Relaxed structures: CaFI on BiClTe

In the stack, the two sheets are strained by up to about 3% to share a cell.

The stack (Bi12Ca24Cl12F24I24Te12), relaxed in r2SCAN+rVV10:
108
Lattice="12.6749 0 0 -4.6429 14.9284 0 0 0 27.0775" pbc="T T F"
Cl 2.097 1.253 7.007
Cl 6.325 1.255 7.011
Cl 10.545 1.256 7.01
Cl -0.122 4.99 7.009
Cl 4.103 4.991 7.011
Cl 8.327 4.991 7.008
Cl -2.342 8.72 7.013
Cl 1.884 8.72 7.01
Cl 6.106 8.725 7.01
Cl -0.331 12.446 7.009
Cl 3.893 12.454 7.013
Cl 8.113 12.451 7.014
Bi 0.005 0.004 8.621
Bi 4.231 0.004 8.621
Bi 8.455 0.004 8.628
Bi 2.014 3.737 8.613
Bi 6.239 3.736 8.622
Bi 10.462 3.736 8.617
Bi -0.203 7.469 8.62
Bi 4.024 7.468 8.625
Bi 8.246 7.467 8.624
Bi -2.419 11.2 8.626
Bi 1.807 11.201 8.629
Bi 6.031 11.199 8.631
Te -0.09 2.477 10.364
Te 4.137 2.463 10.373
Te 8.359 2.475 10.384
Te 1.911 6.194 10.372
Te 6.137 6.2 10.388
Te 10.357 6.208 10.373
Te -0.304 9.933 10.385
Te 3.922 9.932 10.396
Te 8.145 9.939 10.391
Te -2.51 13.671 10.379
Te 1.712 13.665 10.39
Te 5.936 13.674 10.391
I 8.566 0.785 14.226
I 3.56 3.29 14.246
I 7.408 4.523 14.221
I -1.419 5.762 14.246
I 2.413 7.023 14.248
I 6.247 8.259 14.222
I -2.587 9.497 14.223
I 1.251 10.749 14.227
I 5.083 11.985 14.227
I -3.762 13.227 14.237
I 0.077 14.481 14.224
I -0.274 2.028 14.261
Ca 2.229 0.792 15.897
Ca 6.068 2.036 15.894
Ca 9.904 3.28 15.896
Ca 1.069 4.526 15.899
Ca 4.907 5.77 15.895
Ca 8.743 7.014 15.894
Ca -0.091 8.258 15.895
Ca 3.747 9.502 15.893
Ca 7.582 10.745 15.893
Ca -1.253 11.989 15.893
Ca 2.586 13.232 15.892
Ca 6.422 14.475 15.895
F 0.31 0.168 17.154
F 6.647 0.169 17.164
F 4.149 1.414 17.153
F 10.484 1.414 17.166
F 1.649 2.658 17.167
F 7.985 2.658 17.152
F -0.851 3.902 17.155
F 5.488 3.902 17.165
F 2.988 5.147 17.155
F 9.324 5.147 17.164
F 0.488 6.391 17.167
F 6.825 6.39 17.152
F -2.012 7.634 17.152
F 4.328 7.634 17.166
F 1.827 8.88 17.155
F 8.165 8.879 17.164
F -0.673 10.123 17.164
F 5.665 10.122 17.153
F -3.172 11.365 17.152
F 3.166 11.366 17.166
F 0.666 12.611 17.152
F 7.003 12.61 17.166
F -1.834 13.854 17.165
F 4.503 13.854 17.153
Ca 8.567 0.792 18.434
Ca -0.27 2.036 18.432
Ca 3.568 3.281 18.433
Ca 7.406 4.525 18.434
Ca -1.431 5.768 18.433
Ca 2.407 7.013 18.433
Ca 6.245 8.257 18.434
Ca -2.592 9.501 18.433
Ca 1.247 10.745 18.433
Ca 5.084 11.989 18.433
Ca -3.753 13.233 18.433
Ca 0.086 14.477 18.434
I 2.229 0.792 20.083
I 6.067 2.036 20.084
I 9.905 3.28 20.083
I 1.068 4.524 20.084
I 4.906 5.768 20.084
I 8.744 7.012 20.083
I -0.093 8.256 20.083
I 3.745 9.5 20.084
I 7.584 10.744 20.083
I -1.253 11.988 20.083
I 2.585 13.232 20.084
I 6.423 14.476 20.083
